Relaxed point defects in ZnTa2O6 (Pbcn)

Each is one defect in a periodic cell, named by the atoms that it adds and removes. Nearby atoms may have rearranged, and its site needn't be the most stable one. Unless it was free, the lattice is the bulk crystal's, which may come from another functional.

One interstitial Zn atom (O96Ta32Zn17, charge +2), loosely relaxed in r2SCAN:
145
Lattice="0 -11.4667 0 0 -5.7333 10.0692 -14.1808 0 0" pbc="T T T"
O -1.37 -9.18 0.343
O -5.733 -6.319 0.322
O -10.721 -9.307 0.422
O -5.956 -9.266 0.443
O -10.546 -6.442 0.415
O -1.137 -6.369 0.413
O -10.723 -3.573 0.416
O -5.955 -3.523 0.438
O -1.32 -3.442 0.395
O -10.558 -0.709 0.439
O -5.73 -0.601 0.36
O -1.13 -0.641 0.443
Zn -0.015 -10.512 1.233
Ta -4.812 -10.445 1.227
Ta -2.265 -7.561 1.184
Ta -4.808 -4.707 1.207
Ta -2.262 -1.82 1.236
Ta -9.372 -10.441 1.304
Zn -7.079 -7.65 1.252
Ta -11.917 -7.554 1.276
Zn -14.164 -4.784 1.281
Ta -9.366 -4.712 1.287
Zn -7.101 -1.912 1.264
Ta -11.916 -1.827 1.328
O -3.634 -12.177 2.098
O -13.044 -12.102 2.101
O -8.225 -9.259 2.077
O -3.456 -9.308 2.098
O -12.857 -9.173 2.12
O -13.049 -6.377 2.071
O -3.622 -6.444 2.075
O -3.458 -3.575 2.091
O -8.221 -3.534 2.07
O -8.448 -12.05 2.194
O -8.45 -6.335 2.154
O -12.809 -3.447 2.171
O -5.722 -10.881 2.89
O -1.102 -10.783 2.942
O -1.344 -7.975 2.851
O -10.733 -7.885 2.924
O -5.717 -5.158 2.857
O -1.122 -5.06 2.947
O -10.547 -5.023 2.93
O -1.362 -2.258 2.888
O -5.971 -2.229 2.947
O -10.556 -10.737 2.961
O -5.945 -7.947 2.951
O -10.711 -2.141 2.957
Ta -4.825 -12.521 3.714
Ta -2.21 -9.567 3.698
Zn -7.07 -9.503 3.722
Ta -4.8 -6.761 3.726
Zn -7.095 -3.863 3.736
Ta -2.269 -3.889 3.726
Ta -9.36 -12.486 3.827
Zn -14.173 -12.401 3.783
Ta -11.966 -9.592 3.753
Ta -9.353 -6.771 3.804
Zn -14.168 -6.642 3.766
Ta -11.895 -3.888 3.821
O -8.218 -13.667 4.611
O -3.468 -13.629 4.611
O -13.058 -10.771 4.6
O -3.556 -10.773 4.585
O -8.198 -7.943 4.603
O -3.454 -7.9 4.636
O -13.038 -5.06 4.607
O -3.608 -5.044 4.609
O -12.812 -13.729 4.679
O -12.85 -7.98 4.663
O -8.458 -5.157 4.675
O -8.474 -10.863 4.756
O -5.706 -12.105 5.395
O -10.767 -9.234 5.409
O -1.349 -9.173 5.393
O -10.561 -6.444 5.445
O -5.71 -6.378 5.388
O -5.954 -3.618 5.424
O -1.35 -3.46 5.385
O -10.575 -12.129 5.485
O -1.117 -12.128 5.469
O -5.93 -9.414 5.507
O -1.11 -6.36 5.457
O -10.705 -3.572 5.461
Ta -2.24 -13.331 6.232
Ta -4.519 -10.423 6.233
Zn -7.093 -13.682 6.292
Ta -11.939 -13.331 6.35
Zn -7.09 -10.998 6.297
Zn -14.179 -10.508 6.293
Ta -9.66 -10.423 6.349
Zn -7.089 -7.659 6.291
Ta -11.955 -7.541 6.325
Ta -2.225 -7.54 6.257
Zn -14.179 -4.766 6.293
Ta -9.387 -4.76 6.326
Ta -4.793 -4.758 6.255
O -3.473 -15.039 7.122
O -13.063 -12.129 7.114
O -3.605 -12.13 7.098
O -8.252 -9.414 7.08
O -13.069 -6.361 7.126
O -3.618 -6.445 7.137
O -8.226 -15.087 7.16
O -12.827 -14.925 7.2
O -8.475 -12.107 7.187
O -12.828 -9.171 7.192
O -3.412 -9.235 7.174
O -8.472 -6.378 7.196
O -5.702 -10.864 7.827
O -1.368 -13.729 7.904
O -1.331 -7.982 7.919
O -10.725 -7.899 7.948
O -5.721 -5.157 7.907
O -5.962 -13.666 7.971
O -10.711 -13.628 7.972
O -10.624 -10.773 7.997
O -1.12 -10.77 7.985
O -5.981 -7.942 7.98
O -1.14 -5.059 7.978
O -10.572 -5.044 7.974
Ta -2.284 -15.355 8.763
Zn -7.082 -15.329 8.846
Ta -4.82 -12.487 8.758
Zn -0.008 -12.402 8.8
Ta -2.212 -9.592 8.833
Ta -4.826 -6.77 8.78
Zn -0.013 -6.643 8.817
Ta -11.91 -15.356 8.859
Ta -9.354 -12.522 8.871
Ta -11.969 -9.567 8.887
Zn -7.111 -9.499 8.862
Ta -9.381 -6.761 8.858
O -13.057 -16.527 9.637
O -8.209 -13.696 9.637
O -3.469 -13.61 9.625
O -13.077 -10.786 9.641
O -3.624 -10.738 9.621
O -8.235 -7.946 9.635
O -8.461 -16.622 9.725
O -3.631 -16.491 9.652
O -12.818 -13.723 9.695
O -8.455 -10.88 9.692
O -12.837 -7.976 9.732
O -3.446 -7.886 9.658

One interstitial Zn atom (O96Ta32Zn17, charge +1, atomic moments summing to 0.8 μB), relaxed in r2SCAN:
145
Lattice="0 -11.4667 0 0 -5.7333 10.0692 -14.1808 0 0" pbc="T T T"
O -1.369 -9.179 0.345
O -5.728 -6.319 0.324
O -10.725 -9.308 0.414
O -5.955 -9.266 0.443
O -1.143 -6.366 0.414
O -10.723 -3.563 0.438
O -5.954 -3.524 0.432
O -1.322 -3.439 0.396
O -10.559 -0.704 0.43
O -5.73 -0.602 0.361
O -1.128 -0.636 0.441
O -10.528 -6.459 0.451
Zn -14.174 -10.503 1.237
Ta -4.815 -10.444 1.226
Zn -7.099 -7.65 1.249
Ta -2.268 -7.558 1.182
Ta -4.811 -4.705 1.208
Ta -2.253 -1.814 1.235
Ta -9.378 -10.442 1.296
Ta -11.917 -7.558 1.283
Zn -14.151 -4.779 1.278
Ta -9.372 -4.715 1.282
Zn -7.114 -1.915 1.264
Ta -11.906 -1.829 1.332
O -3.629 -12.176 2.098
O -13.046 -12.106 2.094
O -8.232 -9.258 2.066
O -3.458 -9.305 2.097
O -12.856 -9.169 2.117
O -13.048 -6.366 2.062
O -3.626 -6.446 2.078
O -3.459 -3.575 2.094
O -8.223 -3.541 2.07
O -8.447 -12.057 2.167
O -8.441 -6.333 2.17
O -12.809 -3.442 2.176
O -5.72 -10.882 2.888
O -1.109 -10.782 2.937
O -10.567 -10.745 2.935
O -1.349 -7.971 2.851
O -10.73 -7.882 2.924
O -5.719 -5.155 2.861
O -1.124 -5.057 2.941
O -10.545 -5.022 2.941
O -1.36 -2.255 2.889
O -5.966 -2.23 2.94
O -5.952 -7.952 2.953
O -10.711 -2.124 2.974
Ta -4.828 -12.521 3.711
Ta -2.209 -9.564 3.697
Zn -7.104 -9.514 3.724
Ta -4.812 -6.764 3.728
Zn -7.11 -3.863 3.739
Ta -2.269 -3.887 3.726
Zn -14.161 -12.396 3.784
Ta -9.33 -12.449 3.831
Ta -11.954 -9.597 3.771
Ta -9.353 -6.775 3.805
Zn -14.166 -6.633 3.754
Ta -11.886 -3.878 3.818
O -8.211 -13.663 4.6
O -3.465 -13.63 4.61
O -13.066 -10.787 4.594
O -3.556 -10.772 4.586
O -12.871 -7.965 4.638
O -8.198 -7.938 4.612
O -3.457 -7.896 4.636
O -13.038 -5.046 4.599
O -3.609 -5.042 4.609
O -12.813 -13.724 4.685
O -8.459 -10.838 4.689
O -8.457 -5.154 4.678
O -5.703 -12.107 5.39
O -10.804 -9.238 5.385
O -1.352 -9.172 5.392
O -10.562 -6.438 5.445
O -5.712 -6.376 5.392
O -5.953 -3.612 5.427
O -1.349 -3.462 5.384
O -10.566 -12.122 5.499
O -1.12 -12.128 5.472
O -5.922 -9.408 5.501
O -1.117 -6.355 5.455
O -10.704 -3.566 5.466
Ta -2.236 -13.335 6.233
Zn -7.123 -10.979 6.239
Ta -4.533 -10.428 6.236
Zn -7.099 -13.675 6.295
Ta -11.934 -13.329 6.348
Zn -14.172 -10.506 6.291
Zn -7.109 -7.68 6.306
Ta -11.954 -7.569 6.296
Ta -2.223 -7.539 6.256
Zn -14.162 -4.775 6.299
Ta -9.39 -4.762 6.326
Ta -4.798 -4.758 6.257
Ta -9.683 -10.448 6.418
O -3.471 -15.044 7.123
O -13.052 -12.122 7.116
O -3.604 -12.133 7.096
O -8.23 -9.437 7.097
O -13.067 -6.381 7.109
O -3.618 -6.444 7.137
O -8.221 -15.094 7.153
O -12.83 -14.923 7.195
O -8.427 -12.149 7.19
O -12.847 -9.173 7.178
O -3.415 -9.237 7.174
O -8.474 -6.38 7.194
O -5.708 -10.874 7.821
O -1.365 -13.729 7.905
O -1.333 -7.981 7.919
O -5.721 -5.154 7.912
O -5.952 -13.678 7.975
O -10.71 -13.639 7.969
O -1.127 -10.774 7.983
O -10.732 -7.897 7.952
O -5.976 -7.944 7.981
O -1.137 -5.061 7.98
O -10.575 -5.042 7.972
O -10.605 -10.814 8.163
Ta -2.278 -15.356 8.764
Ta -9.352 -12.505 8.85
Ta -4.83 -12.485 8.755
Zn -14.176 -12.397 8.803
Ta -2.211 -9.591 8.832
Ta -4.829 -6.769 8.781
Zn -14.165 -6.651 8.816
Ta -11.909 -15.348 8.855
Zn -7.104 -15.321 8.852
Ta -11.965 -9.568 8.867
Zn -7.117 -9.517 8.851
Ta -9.385 -6.767 8.855
O -13.059 -16.522 9.628
O -8.218 -13.694 9.65
O -3.467 -13.606 9.623
O -13.091 -10.771 9.634
O -3.623 -10.733 9.625
O -8.237 -7.951 9.629
O -8.464 -16.624 9.716
O -3.628 -16.489 9.654
O -12.817 -13.717 9.688
O -8.428 -10.89 9.715
O -12.831 -7.962 9.741
O -3.443 -7.881 9.66

One interstitial Ta atom (O96Ta33Zn16, charge +5), loosely relaxed in r2SCAN:
145
Lattice="0 -11.4667 0 0 -5.7333 10.0692 -14.1808 0 0" pbc="T T T"
O -1.344 -9.22 0.34
O -5.711 -6.335 0.316
O -1.338 -3.454 0.259
O -5.975 -9.256 0.42
O -10.551 -6.438 0.437
O -1.133 -6.402 0.424
O -5.936 -3.508 0.384
O -1.117 -0.673 0.424
O -5.767 -0.606 0.373
O -10.73 -9.314 0.475
O -10.72 -3.563 0.482
O -10.529 -0.686 0.454
Ta -4.861 -10.453 1.196
Zn -7.065 -7.663 1.229
Ta -2.281 -7.582 1.194
Ta -4.834 -4.717 1.156
Zn -0.015 -4.742 1.232
Ta -2.3 -1.849 1.156
Zn -14.164 -10.526 1.268
Ta -11.895 -7.564 1.292
Ta -9.323 -4.688 1.304
Zn -7.096 -1.926 1.298
Ta -11.897 -1.796 1.334
Ta -9.362 -10.418 1.367
O -3.465 -9.336 2.04
O -3.482 -3.586 2.02
O -3.627 -12.188 2.068
O -8.256 -9.215 2.139
O -3.638 -6.462 2.08
O -13.038 -6.376 2.061
O -8.403 -6.313 2.125
O -8.208 -3.501 2.096
O -13.015 -12.079 2.181
O -8.483 -12.022 2.214
O -12.827 -3.431 2.178
O -12.836 -9.148 2.271
O -5.752 -5.114 2.829
O -1.399 -2.343 2.792
O -5.728 -10.872 2.865
O -1.105 -10.872 2.942
O -1.381 -8.055 2.868
O -5.996 -7.939 2.928
O -1.183 -5.082 2.884
O -10.533 -5.019 2.935
O -5.974 -2.201 2.935
O -10.607 -10.705 3.03
O -10.744 -7.894 3.03
O -10.721 -2.142 2.961
Ta -2.323 -9.709 3.594
Zn -0.066 -6.529 3.628
Zn -0.072 -12.624 3.651
Ta -4.819 -12.502 3.702
Ta -4.908 -6.696 3.663
Ta -2.338 -3.916 3.688
Ta -11.843 -9.487 3.839
Zn -7.094 -9.543 3.783
Ta -9.273 -6.704 3.763
Ta -11.909 -3.892 3.805
Zn -7.093 -3.758 3.774
Ta -9.38 -12.475 3.864
O -3.535 -7.92 4.545
O -3.504 -13.695 4.575
O -8.245 -13.648 4.646
O -3.618 -10.78 4.585
O -8.213 -7.889 4.623
O -3.629 -5.087 4.628
O -13.106 -5.029 4.602
O -12.803 -13.727 4.702
O -8.489 -10.828 4.704
O -8.39 -5.106 4.673
O -12.701 -7.771 4.81
O -13.263 -10.159 4.966
O -1.155 -12.36 5.313
O -1.408 -3.582 5.347
O -5.74 -12.066 5.363
O -1.467 -9.294 5.362
O -10.486 -6.272 5.381
O -5.736 -6.325 5.381
O -5.982 -3.499 5.449
O -10.615 -12.108 5.476
O -5.972 -9.277 5.457
O -1.029 -6.807 5.457
O -10.695 -3.552 5.46
O -10.693 -9.112 5.585
Ta -14.061 -8.431 6.053
Ta -2.343 -13.441 6.244
Ta -4.863 -10.494 6.208
Ta -2.66 -7.596 6.195
Ta -4.877 -4.689 6.237
Ta -11.836 -13.397 6.345
Zn -7.087 -13.358 6.298
Zn -0.074 -11.186 6.326
Zn -7.082 -7.65 6.295
Zn -14.168 -4.75 6.29
Ta -9.289 -4.658 6.323
Ta -9.331 -10.443 6.387
Ta -11.417 -7.421 6.498
O -13.107 -6.698 7.026
O -3.464 -15.066 7.116
O -3.602 -12.189 7.09
O -8.202 -9.251 7.144
O -3.466 -9.236 7.064
O -12.785 -15.012 7.218
O -8.197 -14.955 7.157
O -13 -12.29 7.241
O -8.457 -12.041 7.209
O -3.641 -6.358 7.165
O -8.445 -6.304 7.211
O -12.772 -9.145 7.281
O -1.227 -8.108 7.637
O -1.361 -13.796 7.872
O -5.938 -13.671 7.949
O -5.699 -10.872 7.89
O -1.125 -10.835 7.924
O -10.606 -5.137 7.891
O -5.751 -5.139 7.902
O -1.098 -5.12 7.941
O -10.671 -13.688 8.001
O -10.577 -10.741 7.997
O -5.949 -7.918 7.955
O -10.604 -7.904 8.132
Ta -4.791 -12.512 8.743
Ta -2.273 -9.664 8.742
Ta -2.247 -15.409 8.771
Zn -7.058 -15.226 8.804
Zn -7.067 -9.55 8.8
Ta -4.874 -6.736 8.808
Ta -11.875 -15.39 8.873
Zn -14.173 -12.528 8.895
Ta -9.35 -12.49 8.875
Zn -14.142 -6.646 8.857
Ta -11.868 -9.655 8.984
Ta -9.228 -6.661 8.951
O -3.404 -7.893 9.523
O -3.639 -16.512 9.639
O -3.443 -13.649 9.626
O -3.599 -10.768 9.595
O -13.02 -16.572 9.651
O -12.812 -13.789 9.749
O -8.205 -13.651 9.651
O -13.059 -10.831 9.655
O -8.458 -10.849 9.706
O -12.799 -7.999 9.748
O -8.152 -7.913 9.674
O -8.429 -16.528 9.767

One interstitial Ta atom (O96Ta33Zn16, charge +4, atomic moments summing to 0.8 μB), loosely relaxed in r2SCAN:
145
Lattice="0 -11.4667 0 0 -5.7333 10.0692 -14.1808 0 0" pbc="T T T"
O -1.348 -9.224 0.337
O -5.713 -6.339 0.321
O -1.343 -3.459 0.271
O -5.973 -9.257 0.42
O -10.539 -6.428 0.431
O -1.133 -6.407 0.437
O -5.938 -3.514 0.39
O -1.117 -0.678 0.419
O -5.761 -0.608 0.37
O -10.724 -9.3 0.464
O -10.714 -3.553 0.509
O -10.527 -0.677 0.464
Ta -4.857 -10.451 1.199
Zn -7.079 -7.661 1.237
Ta -2.281 -7.59 1.198
Ta -4.834 -4.721 1.163
Zn -0.008 -4.737 1.235
Ta -2.297 -1.851 1.16
Zn -14.164 -10.533 1.257
Ta -11.893 -7.551 1.271
Ta -9.326 -4.688 1.311
Zn -7.098 -1.923 1.297
Ta -11.891 -1.794 1.336
Ta -9.367 -10.416 1.362
O -3.468 -9.339 2.046
O -13.026 -6.356 2.036
O -3.479 -3.59 2.027
O -3.626 -12.192 2.068
O -8.248 -9.219 2.133
O -3.637 -6.465 2.081
O -8.415 -6.314 2.141
O -8.206 -3.502 2.101
O -13.016 -12.077 2.183
O -8.479 -12.019 2.212
O -12.846 -9.153 2.205
O -12.83 -3.421 2.187
O -5.747 -5.121 2.835
O -1.396 -2.339 2.8
O -5.73 -10.874 2.863
O -1.104 -10.873 2.937
O -1.381 -8.057 2.865
O -5.994 -7.939 2.928
O -1.171 -5.084 2.895
O -10.539 -5.018 2.945
O -5.971 -2.203 2.934
O -10.611 -10.698 3.021
O -10.735 -7.894 2.994
O -10.719 -2.14 2.971
Ta -2.307 -9.706 3.611
Zn -0.023 -6.529 3.623
Zn -0.067 -12.612 3.664
Ta -4.819 -12.501 3.705
Ta -4.896 -6.71 3.672
Ta -2.329 -3.92 3.691
Ta -11.878 -9.466 3.795
Zn -7.097 -9.539 3.781
Ta -9.297 -6.705 3.788
Ta -11.904 -3.88 3.81
Zn -7.094 -3.768 3.773
Ta -9.378 -12.47 3.861
O -3.499 -13.69 4.577
O -8.238 -13.643 4.636
O -3.624 -10.786 4.583
O -8.219 -7.9 4.622
O -3.537 -7.931 4.554
O -12.747 -7.714 4.631
O -3.628 -5.083 4.624
O -13.105 -4.998 4.615
O -12.802 -13.707 4.702
O -8.483 -10.828 4.701
O -8.399 -5.106 4.674
O -13.247 -10.143 4.951
O -1.145 -12.339 5.332
O -5.741 -12.074 5.365
O -1.449 -9.304 5.357
O -1.053 -6.768 5.445
O -10.479 -6.318 5.42
O -5.737 -6.329 5.381
O -1.405 -3.573 5.35
O -5.977 -3.507 5.447
O -10.598 -12.12 5.483
O -5.975 -9.28 5.458
O -10.697 -3.553 5.465
O -10.727 -9.177 5.559
Ta -14.008 -8.361 6.038
Ta -2.333 -13.433 6.244
Ta -4.862 -10.494 6.209
Ta -2.622 -7.609 6.201
Ta -4.871 -4.698 6.236
Ta -11.844 -13.385 6.349
Zn -7.088 -13.373 6.296
Zn -0.083 -11.117 6.335
Zn -7.089 -7.653 6.295
Zn -14.167 -4.752 6.295
Ta -9.307 -4.675 6.329
Ta -9.332 -10.457 6.383
Ta -11.477 -7.545 6.467
O -13.126 -6.705 7.009
O -3.463 -15.07 7.114
O -8.198 -14.965 7.147
O -3.607 -12.196 7.091
O -8.211 -9.252 7.141
O -3.466 -9.262 7.068
O -12.783 -15.001 7.215
O -13.011 -12.268 7.221
O -8.444 -12.042 7.206
O -3.64 -6.377 7.158
O -8.425 -6.3 7.221
O -12.82 -9.202 7.368
O -1.242 -8.113 7.658
O -1.362 -13.797 7.873
O -5.704 -10.877 7.889
O -10.568 -5.08 7.936
O -5.746 -5.14 7.902
O -1.097 -5.121 7.943
O -10.674 -13.664 8.002
O -5.94 -13.675 7.953
O -1.137 -10.865 7.959
O -10.561 -10.746 8.005
O -5.95 -7.925 7.958
O -10.61 -7.893 8.146
Ta -4.796 -12.512 8.745
Ta -2.269 -9.661 8.743
Ta -2.247 -15.409 8.766
Zn -7.07 -15.233 8.805
Zn -7.074 -9.546 8.804
Ta -4.871 -6.74 8.803
Ta -11.873 -15.383 8.872
Zn -14.176 -12.5 8.892
Ta -9.345 -12.482 8.873
Zn -14.137 -6.661 8.854
Ta -9.242 -6.668 8.937
Ta -11.868 -9.657 8.987
O -3.411 -7.894 9.535
O -13.02 -16.575 9.64
O -3.638 -16.512 9.637
O -3.445 -13.651 9.624
O -3.605 -10.767 9.599
O -12.813 -13.773 9.729
O -8.201 -13.648 9.65
O -13.042 -10.845 9.682
O -8.449 -10.846 9.714
O -8.153 -7.906 9.675
O -8.427 -16.529 9.772
O -12.799 -7.995 9.763

O in place of one Zn atom (O97Ta32Zn15, charge +2), loosely relaxed in r2SCAN:
144
Lattice="0 -11.4667 0 0 -5.7333 10.0692 -14.1808 0 0" pbc="T T T"
O -1.412 -9.151 0.346
O -1.123 -0.78 0.337
O -10.74 -9.326 0.422
O -5.974 -9.272 0.431
O -10.556 -6.438 0.411
O -5.76 -6.321 0.366
O -10.723 -3.565 0.412
O -1.377 -3.48 0.361
O -10.529 -0.739 0.399
O -5.741 -0.599 0.355
O -1.133 -6.394 0.453
O -5.971 -3.534 0.45
O -13.424 -10.902 0.979
Ta -4.828 -10.448 1.218
Zn -7.054 -7.677 1.248
Ta -2.264 -7.602 1.22
Ta -4.827 -4.719 1.237
Ta -11.725 -2.062 1.16
Zn -7.064 -1.919 1.248
Ta -2.286 -1.848 1.228
Ta -9.339 -10.443 1.296
Ta -11.926 -7.54 1.346
Ta -9.309 -4.76 1.337
Zn -0.053 -4.784 1.252
O -12.981 -11.922 1.781
O -3.636 -12.177 2.095
O -8.226 -9.255 2.084
O -3.476 -9.322 2.099
O -3.647 -6.444 2.104
O -13.045 -6.332 2.112
O -3.462 -3.577 2.102
O -8.24 -3.511 2.082
O -8.465 -12.059 2.152
O -12.776 -9.078 2.243
O -8.442 -6.313 2.179
O -12.855 -3.376 2.164
O -5.743 -10.874 2.872
O -10.577 -10.728 2.922
O -1.366 -8.014 2.886
O -10.69 -7.834 2.943
O -5.742 -5.127 2.887
O -10.589 -4.969 2.918
O -1.345 -2.282 2.871
O -10.765 -2.092 2.926
O -1.182 -10.917 3.023
O -5.981 -7.929 2.958
O -1.131 -5.073 2.971
O -5.974 -2.19 2.954
Ta -4.826 -12.478 3.746
Ta -2.253 -9.666 3.703
Ta -4.821 -6.755 3.733
Ta -2.28 -3.889 3.747
Ta -9.35 -12.461 3.822
Zn -0.134 -12.389 3.816
Zn -7.062 -9.537 3.766
Zn -0.045 -6.692 3.769
Ta -11.942 -3.882 3.827
Zn -7.058 -3.791 3.773
Ta -11.911 -9.612 3.859
Ta -9.352 -6.75 3.853
O -12.876 -13.684 4.644
O -8.242 -13.663 4.597
O -3.465 -13.622 4.611
O -13.053 -10.844 4.567
O -3.648 -10.762 4.62
O -8.232 -7.939 4.622
O -3.488 -7.885 4.628
O -13.065 -5.05 4.631
O -3.628 -5.023 4.621
O -8.465 -10.856 4.668
O -12.824 -7.983 4.703
O -8.471 -5.097 4.663
O -5.748 -12.063 5.393
O -1.373 -9.209 5.386
O -5.732 -6.317 5.393
O -10.764 -3.54 5.447
O -1.367 -3.461 5.396
O -10.571 -12.163 5.458
O -10.717 -9.288 5.478
O -5.978 -9.269 5.469
O -10.569 -6.414 5.459
O -1.123 -6.409 5.489
O -5.969 -3.522 5.484
O -1.142 -12.143 5.55
Ta -4.828 -10.445 6.249
Ta -2.298 -7.601 6.228
Zn -7.074 -13.383 6.287
Ta -11.958 -13.27 6.267
Ta -2.307 -13.333 6.287
Zn -0.071 -10.521 6.281
Ta -9.343 -10.424 6.34
Zn -7.048 -7.645 6.279
Ta -11.914 -7.545 6.346
Zn -0.06 -4.789 6.296
Ta -9.366 -4.681 6.312
Ta -4.822 -4.707 6.26
O -3.463 -15.051 7.142
O -8.256 -14.969 7.121
O -3.651 -12.181 7.145
O -13.05 -12.113 7.138
O -8.22 -9.252 7.136
O -3.475 -9.313 7.14
O -3.616 -6.448 7.143
O -12.843 -14.903 7.207
O -8.47 -12.065 7.188
O -12.847 -9.205 7.161
O -13.042 -6.383 7.194
O -8.456 -6.295 7.16
O -1.371 -13.744 7.924
O -5.741 -10.866 7.91
O -1.375 -8.033 7.894
O -5.733 -5.142 7.908
O -10.754 -13.656 8.01
O -5.991 -13.667 7.992
O -10.557 -10.773 7.962
O -1.137 -10.807 8.012
O -10.717 -7.893 7.965
O -5.963 -7.925 7.983
O -10.58 -4.99 7.975
O -1.061 -5.049 8.03
Zn -0.103 -6.764 8.743
Ta -2.261 -15.362 8.817
Zn -7.066 -15.289 8.789
Ta -11.797 -15.157 8.775
Ta -4.844 -12.493 8.783
Zn -0.059 -12.426 8.821
Ta -11.956 -9.671 8.77
Ta -2.302 -9.642 8.783
Zn -7.038 -9.528 8.806
Ta -4.815 -6.754 8.777
Ta -9.327 -6.746 8.81
Ta -9.32 -12.451 8.872
O -8.232 -13.666 9.644
O -13.049 -10.825 9.64
O -8.217 -7.925 9.623
O -8.461 -16.589 9.692
O -3.632 -16.511 9.658
O -12.841 -13.769 9.745
O -3.503 -13.618 9.656
O -8.448 -10.86 9.71
O -3.644 -10.771 9.661
O -12.816 -8.05 9.681
O -3.481 -7.912 9.658
O -12.936 -16.738 9.78

O in place of one Zn atom (O97Ta32Zn15, charge -2), loosely relaxed in r2SCAN:
144
Lattice="0 -11.4667 0 0 -5.7333 10.0692 -14.1808 0 0" pbc="T T T"
O -1.394 -9.108 0.297
O -5.767 -0.58 0.347
O -10.684 -9.3 0.431
O -5.964 -9.259 0.447
O -10.526 -6.447 0.431
O -1.122 -6.371 0.444
O -5.735 -6.309 0.372
O -10.688 -3.595 0.417
O -1.356 -3.461 0.393
O -10.514 -0.702 0.432
O -5.965 -3.52 0.452
Ta -4.833 -10.46 1.225
Ta -2.241 -7.596 1.189
Ta -4.791 -4.683 1.214
Ta -2.196 -1.687 1.227
Ta -9.345 -10.442 1.302
Zn -7.075 -7.651 1.258
Ta -11.926 -7.592 1.317
Zn -0.003 -4.768 1.265
Ta -9.347 -4.72 1.298
Zn -7.092 -1.92 1.266
Ta -11.893 -1.83 1.31
O -1.29 -11.407 1.703
O -3.734 -12.191 2.094
O -8.208 -9.258 2.089
O -3.474 -9.318 2.104
O -13.047 -6.383 2.088
O -3.621 -6.441 2.096
O -8.213 -3.531 2.083
O -3.463 -3.55 2.105
O -12.979 -12.206 2.185
O -8.434 -12.057 2.172
O -12.757 -9.139 2.188
O -8.418 -6.324 2.164
O -12.784 -3.485 2.158
O -5.757 -10.851 2.885
O -10.535 -10.759 2.942
O -1.362 -8.031 2.876
O -10.675 -7.866 2.949
O -5.72 -5.117 2.872
O -10.528 -5.027 2.946
O -1.312 -2.293 2.887
O -10.677 -2.176 2.947
O -5.956 -7.914 2.96
O -1.127 -5.083 2.963
O -5.996 -2.192 2.979
O -1.318 -10.996 3.162
Ta -4.844 -12.477 3.75
Ta -4.816 -6.717 3.721
Ta -2.252 -3.86 3.705
Ta -9.355 -12.483 3.823
Zn -14.129 -12.439 3.797
Ta -11.925 -9.635 3.792
Ta -2.351 -9.556 3.771
Zn -7.085 -9.531 3.786
Ta -9.337 -6.749 3.816
Zn -0.002 -6.691 3.768
Ta -11.89 -3.887 3.811
Zn -7.088 -3.803 3.782
O -8.221 -13.663 4.615
O -3.476 -13.592 4.612
O -13.078 -10.783 4.619
O -3.684 -10.722 4.639
O -8.203 -7.931 4.609
O -3.476 -7.895 4.61
O -13.043 -5.061 4.591
O -3.618 -5.007 4.616
O -12.794 -13.752 4.692
O -8.441 -10.864 4.685
O -12.806 -8.003 4.668
O -8.425 -5.127 4.68
O -5.757 -12.047 5.412
O -1.384 -9.205 5.381
O -5.717 -6.319 5.391
O -1.372 -3.444 5.384
O -10.551 -12.169 5.453
O -1.11 -12.138 5.529
O -10.706 -9.31 5.452
O -5.975 -9.246 5.485
O -10.53 -6.44 5.455
O -1.125 -6.419 5.453
O -10.691 -3.577 5.455
O -5.953 -3.52 5.473
Zn -7.084 -13.373 6.303
Ta -2.283 -13.308 6.264
Zn -0.004 -10.524 6.321
Ta -9.353 -10.439 6.338
Ta -4.84 -10.425 6.285
Ta -11.879 -7.6 6.311
Zn -7.076 -7.636 6.298
Ta -2.273 -7.568 6.272
Zn -14.162 -4.756 6.255
Ta -9.34 -4.701 6.339
Ta -4.808 -4.697 6.258
Ta -11.897 -13.314 6.352
O -8.198 -14.986 7.117
O -3.47 -15.028 7.137
O -3.647 -12.16 7.135
O -13.04 -12.133 7.133
O -8.221 -9.25 7.121
O -3.483 -9.301 7.139
O -13.037 -6.415 7.051
O -3.614 -6.429 7.145
O -12.785 -14.924 7.194
O -8.44 -12.047 7.2
O -12.799 -9.202 7.196
O -8.428 -6.32 7.194
O -1.342 -8.06 7.846
O -1.379 -13.711 7.915
O -5.757 -10.854 7.933
O -5.725 -5.129 7.902
O -1.085 -4.981 7.891
O -5.966 -13.657 7.998
O -10.678 -13.598 7.956
O -1.126 -10.783 8.021
O -10.538 -10.747 7.977
O -10.698 -7.876 7.973
O -5.961 -7.923 7.987
O -10.508 -5.005 7.969
Ta -2.243 -15.371 8.781
Zn -7.067 -15.277 8.809
Ta -4.828 -12.472 8.786
Zn -0.007 -12.414 8.818
Ta -2.247 -9.578 8.818
Zn -7.09 -9.524 8.821
Ta -4.806 -6.762 8.793
Ta -9.352 -6.737 8.849
Zn -14.033 -6.6 8.769
Ta -11.898 -15.355 8.88
Ta -9.35 -12.478 8.864
Ta -11.906 -9.62 8.866
O -12.909 -16.635 9.546
O -8.206 -13.665 9.633
O -13.037 -10.811 9.639
O -3.631 -10.75 9.648
O -8.212 -7.922 9.632
O -8.428 -16.593 9.717
O -3.646 -16.486 9.655
O -12.804 -13.724 9.711
O -3.497 -13.598 9.652
O -8.428 -10.862 9.714
O -12.785 -8.024 9.715
O -3.526 -7.92 9.668
O -1.316 -6.612 9.942
